Relaxed structures from a DFT study of C at the coincidence interface of Rh(111) with two sheets of graphene

They can include metastable forms and reference structures, such as a clean host or a free molecule. Learned potentials proposed many of the starting structures, and made any amorphous part.

A slab (C64Rh91), relaxed in r2SCAN+rVV10 with the first 45 atoms held:
155
Lattice="9.3746 2.3196 0 -6.6962 6.9589 0 0 0 32.23" pbc="T T F"
C -3.356 3.497 9.67
C 5.347 3.485 9.67
C 4 3.873 9.671
C 6.356 4.457 9.671
C 3.663 5.233 9.67
C 4.673 6.205 9.671
C 5.68 2.144 9.925
C 3.005 2.914 9.928
C 7.684 4.075 9.928
C -2.361 4.456 9.925
C 2.336 5.615 9.925
C 4.34 7.546 9.928
C 4.676 1.186 10.109
C 3.344 1.572 10.128
C 7.012 1.767 10.12
C -0.698 2.72 10.128
C 8.012 2.727 10.109
C 1.674 3.304 10.109
C -1.03 4.066 10.109
C 1.343 4.65 10.12
C -2.7 5.798 10.12
C -4.032 6.185 10.109
C 2.008 6.963 10.109
C 3.008 7.923 10.128
C 2.346 0.584 10.385
C 0.992 0.979 10.434
C 0.657 2.349 10.385
C 9.347 2.323 10.385
C -0.012 5.023 10.369
C -0.347 6.391 10.406
C -1.7 6.785 10.369
C 0.67 7.366 10.369
Rh 0.968 2.531 12.643
Rh 9.034 2.502 12.643
Rh -0.329 4.842 12.638
Rh -4.348 7.182 12.643
Rh -1.699 7.15 12.638
Rh 0.985 7.182 12.638
Rh -1.703 2.513 12.715
Rh 3.668 2.546 12.715
Rh 6.334 2.536 12.712
Rh -3.027 4.827 12.712
Rh 5.01 4.845 12.739
Rh 2.348 4.853 12.712
Rh 3.69 7.157 12.715
C 5.217 3.531 6.523
C 4.882 4.885 6.496
C 3.542 5.272 6.536
C 5.887 5.852 6.523
C 4.547 1.213 6.649
C 6.89 1.793 6.641
C 4.212 2.565 6.581
C 2.873 2.952 6.605
C -2.149 3.146 6.568
C 6.556 3.145 6.568
C -1.145 4.111 6.642
C 7.561 4.112 6.584
C 2.538 4.306 6.589
C -3.823 4.885 6.581
C -2.819 5.851 6.649
C 3.208 6.625 6.588
C 4.212 7.591 6.604
C 2.204 0.632 6.677
C -0.476 1.406 6.653
C 1.869 1.986 6.667
C 0.529 2.372 6.669
C 9.234 2.372 6.668
C 0.194 3.725 6.666
C 1.2 4.692 6.655
C -1.48 5.464 6.671
C 0.865 6.045 6.678
C -0.475 6.431 6.7
C -5.497 6.624 6.666
C 1.869 7.011 6.653
C -3.154 7.205 6.671
C -0.81 7.785 6.671
C 1.534 8.365 6.664
Rh 5.012 1.739 14.85
Rh -1.675 4.08 14.85
Rh 0.987 4.059 14.84
Rh -3.033 6.403 14.84
Rh -0.346 6.392 14.841
Rh 2.319 6.397 14.85
Rh 1.006 8.713 14.84
Rh -0.337 1.749 14.86
Rh 2.325 1.746 14.86
Rh 3.661 4.064 14.859
Rh 6.362 4.068 14.859
Rh -5.705 6.401 14.86
Rh 5.008 6.404 14.859
Rh 0.992 0.98 17.025
Rh 3.677 0.979 17.02
Rh -3.028 3.3 17.02
Rh -0.35 3.305 17.02
Rh 2.332 3.3 17.023
Rh 5.011 3.301 17.02
Rh 7.687 3.3 17.023
Rh -4.365 5.618 17.023
Rh -1.687 5.619 17.014
Rh 0.992 5.618 17.014
Rh 3.671 5.617 17.02
Rh -0.347 7.939 17.014
Rh 2.327 7.934 17.02
Rh -1.684 2.524 19.218
Rh 0.991 2.525 19.221
Rh 3.668 2.526 19.218
Rh 6.352 2.523 19.214
Rh 9.031 2.527 19.221
Rh -0.348 4.845 19.213
Rh 2.328 4.846 19.213
Rh 5.01 4.846 19.211
Rh -3.023 4.85 19.214
Rh -4.365 7.168 19.221
Rh -1.686 7.167 19.213
Rh 0.994 7.165 19.213
Rh 3.673 7.169 19.218
Rh -0.347 1.754 21.417
Rh 2.334 1.755 21.417
Rh 5.012 1.754 21.412
Rh -1.685 4.073 21.412
Rh 0.994 4.075 21.412
Rh 3.673 4.074 21.412
Rh 6.35 4.073 21.412
Rh -5.702 6.392 21.417
Rh -3.022 6.392 21.412
Rh -0.345 6.393 21.411
Rh 2.333 6.393 21.412
Rh 5.012 6.392 21.412
Rh 0.993 8.712 21.412
Rh 0.994 0.981 23.585
Rh 3.673 0.981 23.584
Rh -3.024 3.3 23.583
Rh -0.346 3.302 23.584
Rh 2.333 3.301 23.585
Rh 5.011 3.3 23.583
Rh 7.689 3.3 23.585
Rh -4.362 5.62 23.585
Rh -1.684 5.62 23.585
Rh 0.993 5.621 23.585
Rh 3.672 5.62 23.582
Rh -0.346 7.939 23.585
Rh 2.332 7.939 23.584
Rh -1.686 2.528 25.733
Rh 0.993 2.529 25.733
Rh 3.671 2.529 25.733
Rh 6.349 2.529 25.733
Rh 9.028 2.529 25.733
Rh -3.025 4.848 25.733
Rh -0.347 4.848 25.734
Rh 2.332 4.849 25.733
Rh 5.01 4.848 25.732
Rh -4.365 7.168 25.733
Rh -1.687 7.168 25.734
Rh 0.993 7.168 25.734
Rh 3.672 7.168 25.733

A slab (C65Rh91), relaxed in r2SCAN+rVV10 with the first 45 atoms held:
156
Lattice="9.3746 2.3196 0 -6.6962 6.9589 0 0 0 32.23" pbc="T T F"
C -3.356 3.497 9.67
C 5.347 3.485 9.67
C 4 3.873 9.671
C 6.356 4.457 9.671
C 3.663 5.233 9.67
C 4.673 6.205 9.671
C 5.68 2.144 9.925
C 3.005 2.914 9.928
C 7.684 4.075 9.928
C -2.361 4.456 9.925
C 2.336 5.615 9.925
C 4.34 7.546 9.928
C 4.676 1.186 10.109
C 3.344 1.572 10.128
C 7.012 1.767 10.12
C -0.698 2.72 10.128
C 8.012 2.727 10.109
C 1.674 3.304 10.109
C -1.03 4.066 10.109
C 1.343 4.65 10.12
C -2.7 5.798 10.12
C -4.032 6.185 10.109
C 2.008 6.963 10.109
C 3.008 7.923 10.128
C 2.346 0.584 10.385
C 0.992 0.979 10.434
C 0.657 2.349 10.385
C 9.347 2.323 10.385
C -0.012 5.023 10.369
C -0.347 6.391 10.406
C -1.7 6.785 10.369
C 0.67 7.366 10.369
Rh 0.968 2.531 12.643
Rh 9.034 2.502 12.643
Rh -0.329 4.842 12.638
Rh -4.348 7.182 12.643
Rh -1.699 7.15 12.638
Rh 0.985 7.182 12.638
Rh -1.703 2.513 12.715
Rh 3.668 2.546 12.715
Rh 6.334 2.536 12.712
Rh -3.027 4.827 12.712
Rh 5.01 4.845 12.739
Rh 2.348 4.853 12.712
Rh 3.69 7.157 12.715
C 2.87 8.113 5.749
C 4.219 2.689 6.546
C 6.576 3.266 6.541
C 3.883 4.045 6.514
C 6.233 4.627 6.52
C 4.886 5.022 6.493
C 4.568 6.368 6.518
C 3.197 6.819 6.539
C 0.859 1.152 6.624
C -0.472 1.542 6.627
C 3.213 1.722 6.598
C 1.865 2.101 6.622
C 5.56 2.302 6.556
C -0.805 2.888 6.643
C 7.907 2.897 6.59
C -2.143 3.268 6.587
C 1.535 3.465 6.634
C 2.541 4.442 6.571
C -2.473 4.621 6.608
C -3.804 5.005 6.566
C 2.196 5.781 6.58
C 0.862 6.16 6.643
C -4.143 6.35 6.591
C -5.543 6.699 6.578
C -1.807 6.936 6.646
C -3.156 7.319 6.618
C 0.534 7.507 6.622
C -0.79 7.904 6.619
C 1.609 8.469 6.584
C 0.202 3.849 6.669
C -0.137 5.199 6.677
C -1.474 5.589 6.663
C 2.886 8.094 7.324
Rh 5.012 1.739 14.85
Rh -1.675 4.08 14.85
Rh 0.987 4.06 14.84
Rh -3.033 6.403 14.84
Rh -0.346 6.392 14.84
Rh 1.006 8.713 14.841
Rh -0.337 1.749 14.859
Rh 2.325 1.747 14.86
Rh 3.661 4.064 14.859
Rh 6.361 4.068 14.859
Rh -5.705 6.401 14.859
Rh 2.319 6.397 14.85
Rh 5.008 6.404 14.858
Rh 0.992 0.98 17.024
Rh 3.676 0.979 17.02
Rh -3.028 3.3 17.02
Rh -0.349 3.305 17.02
Rh 2.332 3.3 17.023
Rh 5.011 3.301 17.02
Rh 7.687 3.3 17.023
Rh -4.364 5.618 17.023
Rh -1.687 5.619 17.014
Rh 0.992 5.618 17.014
Rh 3.671 5.617 17.02
Rh -0.347 7.939 17.014
Rh 2.327 7.934 17.02
Rh -1.684 2.524 19.218
Rh 0.992 2.525 19.221
Rh 3.668 2.526 19.218
Rh 6.352 2.523 19.214
Rh 9.031 2.527 19.22
Rh -0.348 4.845 19.213
Rh 2.328 4.846 19.214
Rh 5.01 4.846 19.211
Rh -3.023 4.85 19.214
Rh -4.365 7.168 19.221
Rh -1.686 7.167 19.213
Rh 0.994 7.165 19.213
Rh 3.673 7.169 19.218
Rh -0.347 1.754 21.417
Rh 2.334 1.755 21.417
Rh 5.012 1.754 21.412
Rh -1.685 4.073 21.412
Rh 0.994 4.075 21.412
Rh 3.673 4.074 21.412
Rh 6.35 4.073 21.412
Rh -5.702 6.392 21.417
Rh -3.022 6.392 21.412
Rh -0.345 6.393 21.411
Rh 2.333 6.393 21.412
Rh 5.012 6.392 21.412
Rh 0.993 8.712 21.412
Rh 0.994 0.981 23.585
Rh 3.673 0.981 23.584
Rh -3.024 3.301 23.583
Rh -0.346 3.302 23.584
Rh 2.333 3.301 23.585
Rh 5.011 3.3 23.583
Rh 7.689 3.3 23.585
Rh -4.362 5.62 23.585
Rh -1.684 5.62 23.585
Rh 0.993 5.621 23.585
Rh 3.672 5.621 23.582
Rh -0.346 7.939 23.585
Rh 2.332 7.939 23.584
Rh -1.686 2.528 25.733
Rh 0.993 2.529 25.733
Rh 3.671 2.529 25.733
Rh 6.349 2.529 25.733
Rh 9.028 2.529 25.733
Rh -3.025 4.848 25.733
Rh -0.347 4.848 25.734
Rh 2.332 4.849 25.733
Rh 5.01 4.848 25.732
Rh -4.365 7.168 25.733
Rh -1.687 7.168 25.734
Rh 0.993 7.168 25.734
Rh 3.672 7.168 25.733

A slab (C64Rh91), relaxed in r2SCAN+rVV10 with the first 45 atoms held:
155
Lattice="9.3746 2.3196 0 -6.6962 6.9589 0 0 0 32.23" pbc="T T F"
C -3.356 3.497 9.67
C 5.347 3.485 9.67
C 4 3.873 9.671
C 6.356 4.457 9.671
C 3.663 5.233 9.67
C 4.673 6.205 9.671
C 5.68 2.144 9.925
C 3.005 2.914 9.928
C 7.684 4.075 9.928
C -2.361 4.456 9.925
C 2.336 5.615 9.925
C 4.34 7.546 9.928
C 4.676 1.186 10.109
C 3.344 1.572 10.128
C 7.012 1.767 10.12
C -0.698 2.72 10.128
C 8.012 2.727 10.109
C 1.674 3.304 10.109
C -1.03 4.066 10.109
C 1.343 4.65 10.12
C -2.7 5.798 10.12
C -4.032 6.185 10.109
C 2.008 6.963 10.109
C 3.008 7.923 10.128
C 2.346 0.584 10.385
C 0.992 0.979 10.434
C 0.657 2.349 10.385
C 9.347 2.323 10.385
C -0.012 5.023 10.369
C -0.347 6.391 10.406
C -1.7 6.785 10.369
C 0.67 7.366 10.369
Rh 0.968 2.531 12.643
Rh 9.034 2.502 12.643
Rh -0.329 4.842 12.638
Rh -4.348 7.182 12.643
Rh -1.699 7.15 12.638
Rh 0.985 7.182 12.638
Rh -1.703 2.513 12.715
Rh 3.668 2.546 12.715
Rh 6.334 2.536 12.712
Rh -3.027 4.827 12.712
Rh 5.01 4.845 12.739
Rh 2.348 4.853 12.712
Rh 3.69 7.157 12.715
C 5.374 3.34 6.541
C 5.039 4.694 6.497
C 3.699 5.081 6.524
C 6.044 5.661 6.524
C 4.37 2.374 6.594
C 3.031 2.761 6.61
C -1.992 2.954 6.583
C 6.713 2.954 6.593
C 7.718 3.921 6.609
C 2.696 4.114 6.584
C -3.665 4.695 6.566
C -2.662 5.66 6.642
C 3.365 6.434 6.566
C 2.027 6.82 6.641
C 4.37 7.401 6.582
C -0.318 1.215 6.671
C 2.027 1.795 6.672
C 0.687 2.181 6.682
C 0.352 3.534 6.675
C -0.988 3.92 6.651
C 1.357 4.5 6.651
C -1.323 5.273 6.671
C 1.022 5.854 6.671
C -0.317 6.24 6.701
C -5.34 6.433 6.653
C -2.996 7.013 6.668
C -4.335 7.4 6.672
C -0.653 7.594 6.682
C -1.992 7.981 6.659
C 1.691 8.173 6.667
C 0.352 8.56 6.659
C 2.696 9.14 6.671
Rh 5.012 1.739 14.85
Rh -1.675 4.08 14.85
Rh 0.987 4.06 14.84
Rh -3.033 6.403 14.84
Rh -0.346 6.392 14.841
Rh 2.319 6.397 14.85
Rh 1.006 8.713 14.84
Rh -0.337 1.749 14.86
Rh 2.325 1.746 14.86
Rh 3.661 4.064 14.859
Rh 6.362 4.068 14.859
Rh -5.705 6.401 14.86
Rh 5.008 6.404 14.859
Rh 0.992 0.98 17.025
Rh 3.676 0.979 17.02
Rh -3.028 3.3 17.02
Rh -0.35 3.305 17.02
Rh 2.332 3.3 17.024
Rh 5.011 3.301 17.021
Rh 7.687 3.3 17.023
Rh -4.365 5.618 17.023
Rh -1.687 5.619 17.014
Rh 0.992 5.618 17.014
Rh 3.671 5.617 17.02
Rh -0.347 7.939 17.014
Rh 2.327 7.934 17.02
Rh -1.684 2.524 19.218
Rh 0.991 2.525 19.221
Rh 3.668 2.526 19.218
Rh 6.352 2.523 19.214
Rh 9.031 2.527 19.221
Rh -0.348 4.845 19.213
Rh 2.328 4.846 19.214
Rh 5.01 4.846 19.211
Rh -3.023 4.85 19.214
Rh -4.365 7.168 19.221
Rh -1.686 7.167 19.213
Rh 0.994 7.165 19.213
Rh 3.672 7.169 19.218
Rh -0.347 1.754 21.417
Rh 2.334 1.755 21.417
Rh 5.012 1.754 21.412
Rh -1.685 4.073 21.412
Rh 0.994 4.075 21.413
Rh 3.673 4.074 21.412
Rh 6.35 4.073 21.412
Rh -5.702 6.392 21.417
Rh -3.022 6.392 21.413
Rh -0.345 6.393 21.411
Rh 2.333 6.393 21.413
Rh 5.012 6.392 21.412
Rh 0.993 8.712 21.413
Rh 0.994 0.981 23.585
Rh 3.673 0.981 23.585
Rh -3.024 3.3 23.583
Rh -0.346 3.302 23.585
Rh 2.333 3.301 23.585
Rh 5.011 3.3 23.583
Rh 7.689 3.3 23.585
Rh -4.363 5.62 23.585
Rh -1.684 5.62 23.586
Rh 0.993 5.621 23.586
Rh 3.672 5.621 23.583
Rh -0.346 7.939 23.586
Rh 2.332 7.939 23.585
Rh -1.686 2.528 25.734
Rh 0.993 2.529 25.733
Rh 3.671 2.529 25.734
Rh 6.348 2.529 25.733
Rh 9.028 2.529 25.733
Rh -3.025 4.847 25.733
Rh -0.347 4.848 25.734
Rh 2.332 4.849 25.733
Rh 5.01 4.848 25.733
Rh -4.365 7.168 25.733
Rh -1.687 7.168 25.734
Rh 0.993 7.168 25.734
Rh 3.672 7.168 25.734

A slab (C65Rh91), relaxed in r2SCAN+rVV10 with the first 45 atoms held:
156
Lattice="9.3746 2.3196 0 -6.6962 6.9589 0 0 0 32.23" pbc="T T F"
C -3.356 3.497 9.67
C 5.347 3.485 9.67
C 4 3.873 9.671
C 6.356 4.457 9.671
C 3.663 5.233 9.67
C 4.673 6.205 9.671
C 5.68 2.144 9.925
C 3.005 2.914 9.928
C 7.684 4.075 9.928
C -2.361 4.456 9.925
C 2.336 5.615 9.925
C 4.34 7.546 9.928
C 4.676 1.186 10.109
C 3.344 1.572 10.128
C 7.012 1.767 10.12
C -0.698 2.72 10.128
C 8.012 2.727 10.109
C 1.674 3.304 10.109
C -1.03 4.066 10.109
C 1.343 4.65 10.12
C -2.7 5.798 10.12
C -4.032 6.185 10.109
C 2.008 6.963 10.109
C 3.008 7.923 10.128
C 2.346 0.584 10.385
C 0.992 0.979 10.434
C 0.657 2.349 10.385
C 9.347 2.323 10.385
C -0.012 5.023 10.369
C -0.347 6.391 10.406
C -1.7 6.785 10.369
C 0.67 7.366 10.369
Rh 0.968 2.531 12.643
Rh 9.034 2.502 12.643
Rh -0.329 4.842 12.638
Rh -4.348 7.182 12.643
Rh -1.699 7.15 12.638
Rh 0.985 7.182 12.638
Rh -1.703 2.513 12.715
Rh 3.668 2.546 12.715
Rh 6.334 2.536 12.712
Rh -3.027 4.827 12.712
Rh 5.01 4.845 12.739
Rh 2.348 4.853 12.712
Rh 3.69 7.157 12.715
C 4.362 4.946 4.828
C 5.139 4.726 6.094
C 3.653 5.154 6.137
C -3.269 3.411 6.448
C 4.41 2.423 6.545
C 5.421 3.362 6.455
C 2.698 4.15 6.516
C -3.625 4.745 6.534
C 3.381 6.516 6.507
C 3.052 2.815 6.566
C 4.392 7.457 6.553
C -1.959 3.012 6.667
C 6.743 3.002 6.671
C 7.754 3.972 6.705
C 1.389 4.548 6.747
C -2.629 5.71 6.729
C -5.31 6.484 6.742
C 2.061 6.876 6.74
C -1.958 8.035 6.737
C -0.292 1.268 6.819
C 2.057 1.849 6.751
C 0.719 2.234 6.824
C 0.383 3.583 6.844
C -0.958 3.974 6.819
C -1.293 5.325 6.819
C 1.05 5.907 6.787
C -2.965 7.066 6.751
C -4.303 7.452 6.756
C -0.622 7.648 6.824
C 1.724 8.228 6.839
C 0.381 8.612 6.822
C 2.728 9.191 6.818
C -0.281 6.291 6.86
Rh 5.012 1.739 14.85
Rh -1.675 4.08 14.85
Rh 0.987 4.06 14.84
Rh -3.033 6.403 14.84
Rh -0.346 6.392 14.84
Rh 2.319 6.397 14.849
Rh 1.006 8.713 14.84
Rh -0.337 1.749 14.86
Rh 2.325 1.746 14.859
Rh 3.661 4.064 14.858
Rh 6.362 4.068 14.858
Rh -5.705 6.401 14.859
Rh 5.008 6.404 14.858
Rh 0.992 0.98 17.025
Rh 3.676 0.979 17.02
Rh -3.028 3.3 17.02
Rh -0.35 3.305 17.02
Rh 2.332 3.3 17.023
Rh 5.011 3.301 17.02
Rh 7.687 3.3 17.023
Rh -4.365 5.617 17.023
Rh -1.687 5.619 17.014
Rh 0.992 5.618 17.014
Rh 3.671 5.617 17.02
Rh -0.347 7.939 17.014
Rh 2.327 7.934 17.02
Rh -1.684 2.524 19.218
Rh 0.991 2.525 19.221
Rh 3.668 2.526 19.218
Rh 6.352 2.523 19.214
Rh 9.03 2.527 19.221
Rh -0.348 4.845 19.213
Rh 2.328 4.846 19.213
Rh 5.01 4.846 19.211
Rh -3.023 4.85 19.213
Rh -4.365 7.168 19.221
Rh -1.686 7.167 19.213
Rh 0.994 7.165 19.213
Rh 3.672 7.169 19.218
Rh -0.347 1.754 21.417
Rh 2.334 1.755 21.417
Rh 5.012 1.754 21.412
Rh -1.685 4.073 21.412
Rh 0.994 4.075 21.412
Rh 3.673 4.074 21.412
Rh 6.35 4.073 21.412
Rh -5.702 6.392 21.417
Rh -3.022 6.392 21.412
Rh -0.346 6.393 21.411
Rh 2.333 6.393 21.412
Rh 5.012 6.392 21.412
Rh 0.993 8.712 21.412
Rh 0.994 0.981 23.585
Rh 3.673 0.981 23.584
Rh -3.024 3.301 23.583
Rh -0.346 3.302 23.584
Rh 2.333 3.301 23.585
Rh 5.011 3.3 23.583
Rh 7.689 3.3 23.585
Rh -4.363 5.62 23.585
Rh -1.684 5.62 23.585
Rh 0.993 5.621 23.585
Rh 3.672 5.621 23.582
Rh -0.346 7.939 23.585
Rh 2.332 7.939 23.584
Rh -1.687 2.528 25.733
Rh 0.993 2.529 25.733
Rh 3.671 2.529 25.733
Rh 6.348 2.529 25.733
Rh 9.028 2.529 25.733
Rh -3.025 4.848 25.733
Rh -0.347 4.848 25.734
Rh 2.332 4.849 25.733
Rh 5.01 4.848 25.733
Rh -4.365 7.168 25.733
Rh -1.687 7.168 25.734
Rh 0.993 7.168 25.734
Rh 3.672 7.168 25.733

A slab (C64Rh91), relaxed in r2SCAN+rVV10 with the first 45 atoms held:
155
Lattice="9.3746 2.3196 0 -6.6962 6.9589 0 0 0 32.23" pbc="T T F"
C -3.356 3.497 9.67
C 5.347 3.485 9.67
C 4 3.873 9.671
C 6.356 4.457 9.671
C 3.663 5.233 9.67
C 4.673 6.205 9.671
C 5.68 2.144 9.925
C 3.005 2.914 9.928
C 7.684 4.075 9.928
C -2.361 4.456 9.925
C 2.336 5.615 9.925
C 4.34 7.546 9.928
C 4.676 1.186 10.109
C 3.344 1.572 10.128
C 7.012 1.767 10.12
C -0.698 2.72 10.128
C 8.012 2.727 10.109
C 1.674 3.304 10.109
C -1.03 4.066 10.109
C 1.343 4.65 10.12
C -2.7 5.798 10.12
C -4.032 6.185 10.109
C 2.008 6.963 10.109
C 3.008 7.923 10.128
C 2.346 0.584 10.385
C 0.992 0.979 10.434
C 0.657 2.349 10.385
C 9.347 2.323 10.385
C -0.012 5.023 10.369
C -0.347 6.391 10.406
C -1.7 6.785 10.369
C 0.67 7.366 10.369
Rh 0.968 2.531 12.643
Rh 9.034 2.502 12.643
Rh -0.329 4.842 12.638
Rh -4.348 7.182 12.643
Rh -1.699 7.15 12.638
Rh 0.985 7.182 12.638
Rh -1.703 2.513 12.715
Rh 3.668 2.546 12.715
Rh 6.334 2.536 12.712
Rh -3.027 4.827 12.712
Rh 5.01 4.845 12.739
Rh 2.348 4.853 12.712
Rh 3.69 7.157 12.715
C -3.344 3.507 6.538
C 5.36 3.506 6.536
C 5.025 4.86 6.504
C 3.685 5.247 6.535
C -1.671 1.767 6.61
C 4.356 2.54 6.587
C 3.016 2.927 6.606
C -2.005 3.121 6.591
C 6.699 3.12 6.59
C 2.681 4.281 6.587
C -3.68 4.861 6.591
C -5.019 5.247 6.61
C 3.351 6.6 6.589
C 0.003 0.028 6.686
C 2.347 0.607 6.684
C 4.69 1.188 6.658
C -0.332 1.381 6.676
C 7.034 1.768 6.66
C 2.013 1.961 6.673
C 0.673 2.347 6.684
C 0.338 3.701 6.679
C -1.002 4.086 6.661
C 1.343 4.667 6.658
C -1.336 5.44 6.686
C -2.676 5.826 6.661
C 1.008 6.02 6.684
C -0.332 6.407 6.711
C -5.354 6.599 6.675
C 2.013 6.986 6.659
C -3.01 7.18 6.679
C -0.667 7.761 6.684
C 1.677 8.34 6.68
Rh 5.012 1.739 14.85
Rh -1.675 4.08 14.85
Rh 0.987 4.059 14.84
Rh -3.033 6.403 14.84
Rh -0.346 6.392 14.841
Rh 2.319 6.397 14.85
Rh 1.006 8.713 14.84
Rh -0.337 1.749 14.86
Rh 2.325 1.746 14.86
Rh 3.661 4.064 14.859
Rh 6.362 4.068 14.859
Rh -5.705 6.401 14.86
Rh 5.008 6.404 14.859
Rh 0.992 0.98 17.025
Rh 3.677 0.979 17.02
Rh -3.028 3.3 17.02
Rh -0.35 3.305 17.02
Rh 2.332 3.3 17.023
Rh 5.011 3.301 17.021
Rh 7.687 3.3 17.023
Rh -4.365 5.617 17.023
Rh -1.687 5.619 17.014
Rh 0.992 5.618 17.014
Rh 3.671 5.617 17.02
Rh -0.347 7.939 17.014
Rh 2.327 7.934 17.02
Rh -1.684 2.524 19.218
Rh 0.991 2.525 19.221
Rh 3.668 2.526 19.218
Rh 6.352 2.523 19.214
Rh 9.031 2.527 19.221
Rh -0.348 4.845 19.213
Rh 2.328 4.846 19.214
Rh 5.01 4.846 19.211
Rh -3.023 4.85 19.214
Rh -4.365 7.168 19.221
Rh -1.686 7.167 19.213
Rh 0.994 7.165 19.213
Rh 3.673 7.169 19.218
Rh -0.347 1.754 21.417
Rh 2.334 1.755 21.417
Rh 5.012 1.754 21.412
Rh -1.685 4.073 21.412
Rh 0.994 4.075 21.413
Rh 3.673 4.074 21.412
Rh 6.35 4.073 21.412
Rh -5.702 6.392 21.417
Rh -3.022 6.392 21.413
Rh -0.345 6.393 21.411
Rh 2.333 6.393 21.412
Rh 5.012 6.392 21.412
Rh 0.993 8.711 21.413
Rh 0.994 0.981 23.585
Rh 3.673 0.981 23.584
Rh -3.024 3.3 23.583
Rh -0.346 3.302 23.585
Rh 2.333 3.301 23.585
Rh 5.011 3.3 23.583
Rh 7.689 3.3 23.585
Rh -4.362 5.62 23.585
Rh -1.684 5.62 23.585
Rh 0.993 5.621 23.586
Rh 3.672 5.621 23.583
Rh -0.346 7.939 23.585
Rh 2.332 7.939 23.584
Rh -1.686 2.528 25.733
Rh 0.993 2.529 25.733
Rh 3.671 2.529 25.733
Rh 6.349 2.529 25.733
Rh 9.028 2.529 25.733
Rh -3.025 4.847 25.733
Rh -0.347 4.848 25.734
Rh 2.332 4.849 25.733
Rh 5.01 4.848 25.733
Rh -4.365 7.168 25.733
Rh -1.687 7.168 25.734
Rh 0.993 7.168 25.734
Rh 3.672 7.168 25.733

A slab (C65Rh91), relaxed in r2SCAN+rVV10 with the first 45 atoms held:
156
Lattice="9.3746 2.3196 0 -6.6962 6.9589 0 0 0 32.23" pbc="T T F"
C -3.356 3.497 9.67
C 5.347 3.485 9.67
C 4 3.873 9.671
C 6.356 4.457 9.671
C 3.663 5.233 9.67
C 4.673 6.205 9.671
C 5.68 2.144 9.925
C 3.005 2.914 9.928
C 7.684 4.075 9.928
C -2.361 4.456 9.925
C 2.336 5.615 9.925
C 4.34 7.546 9.928
C 4.676 1.186 10.109
C 3.344 1.572 10.128
C 7.012 1.767 10.12
C -0.698 2.72 10.128
C 8.012 2.727 10.109
C 1.674 3.304 10.109
C -1.03 4.066 10.109
C 1.343 4.65 10.12
C -2.7 5.798 10.12
C -4.032 6.185 10.109
C 2.008 6.963 10.109
C 3.008 7.923 10.128
C 2.346 0.584 10.385
C 0.992 0.979 10.434
C 0.657 2.349 10.385
C 9.347 2.323 10.385
C -0.012 5.023 10.369
C -0.347 6.391 10.406
C -1.7 6.785 10.369
C 0.67 7.366 10.369
Rh 0.968 2.531 12.643
Rh 9.034 2.502 12.643
Rh -0.329 4.842 12.638
Rh -4.348 7.182 12.643
Rh -1.699 7.15 12.638
Rh 0.985 7.182 12.638
Rh -1.703 2.513 12.715
Rh 3.668 2.546 12.715
Rh 6.334 2.536 12.712
Rh -3.027 4.827 12.712
Rh 5.01 4.845 12.739
Rh 2.348 4.853 12.712
Rh 3.69 7.157 12.715
C 3.874 2.791 4.816
C 4.642 2.615 6.095
C 3.16 3.055 6.11
C 5.61 3.633 6.394
C 2.884 4.423 6.446
C 5.255 4.97 6.418
C 3.895 5.364 6.448
C 4.926 1.269 6.507
C 2.206 2.057 6.506
C 2.559 0.722 6.564
C 6.919 3.237 6.631
C -3.122 3.616 6.591
C -3.46 4.97 6.643
C 3.569 6.711 6.637
C -2.781 7.288 6.568
C -1.452 1.882 6.742
C 7.257 1.879 6.722
C 0.894 2.454 6.709
C -1.787 3.231 6.704
C 0.556 3.813 6.737
C 1.568 4.783 6.697
C -4.798 5.358 6.656
C -2.453 5.937 6.705
C -5.135 6.713 6.708
C -0.45 7.868 6.724
C 0.224 0.14 6.788
C -0.112 1.49 6.8
C -0.777 4.196 6.784
C -1.117 5.552 6.8
C 1.231 6.133 6.815
C -0.113 6.517 6.845
C 2.234 7.096 6.768
C 1.892 8.453 6.798
Rh 5.012 1.739 14.849
Rh -1.675 4.08 14.85
Rh 0.987 4.059 14.84
Rh -3.033 6.403 14.84
Rh -0.346 6.392 14.84
Rh 2.319 6.397 14.849
Rh 1.006 8.713 14.84
Rh -0.337 1.749 14.86
Rh 2.325 1.746 14.859
Rh 3.661 4.064 14.858
Rh 6.362 4.068 14.858
Rh -5.705 6.401 14.859
Rh 5.008 6.404 14.858
Rh 0.992 0.98 17.025
Rh 3.676 0.979 17.02
Rh -3.028 3.3 17.02
Rh -0.35 3.305 17.02
Rh 2.332 3.3 17.023
Rh 5.011 3.301 17.021
Rh 7.686 3.3 17.023
Rh -4.365 5.617 17.023
Rh -1.687 5.619 17.014
Rh 0.992 5.618 17.014
Rh 3.671 5.617 17.02
Rh -0.347 7.939 17.014
Rh 2.327 7.934 17.02
Rh -1.684 2.524 19.218
Rh 0.991 2.525 19.221
Rh 3.668 2.526 19.218
Rh 6.352 2.523 19.214
Rh 9.03 2.527 19.221
Rh -0.348 4.845 19.213
Rh 2.327 4.846 19.213
Rh 5.01 4.846 19.211
Rh -3.023 4.85 19.214
Rh -4.365 7.168 19.221
Rh -1.686 7.167 19.213
Rh 0.994 7.165 19.213
Rh 3.672 7.169 19.218
Rh -0.347 1.754 21.417
Rh 2.334 1.755 21.417
Rh 5.012 1.754 21.412
Rh -1.685 4.073 21.412
Rh 0.993 4.075 21.413
Rh 3.673 4.074 21.412
Rh 6.35 4.073 21.412
Rh -5.702 6.392 21.417
Rh -3.022 6.392 21.413
Rh -0.346 6.393 21.411
Rh 2.333 6.393 21.412
Rh 5.012 6.392 21.412
Rh 0.993 8.711 21.413
Rh 0.994 0.981 23.585
Rh 3.673 0.981 23.584
Rh -3.024 3.3 23.583
Rh -0.346 3.302 23.585
Rh 2.333 3.301 23.585
Rh 5.011 3.3 23.583
Rh 7.689 3.3 23.585
Rh -4.363 5.62 23.585
Rh -1.684 5.62 23.586
Rh 0.993 5.621 23.586
Rh 3.672 5.621 23.583
Rh -0.346 7.939 23.586
Rh 2.332 7.939 23.584
Rh -1.687 2.528 25.734
Rh 0.993 2.529 25.733
Rh 3.671 2.529 25.733
Rh 6.348 2.529 25.733
Rh 9.028 2.529 25.733
Rh -3.025 4.847 25.733
Rh -0.347 4.848 25.734
Rh 2.332 4.849 25.733
Rh 5.01 4.848 25.733
Rh -4.365 7.168 25.733
Rh -1.687 7.168 25.734
Rh 0.993 7.168 25.734
Rh 3.671 7.168 25.733
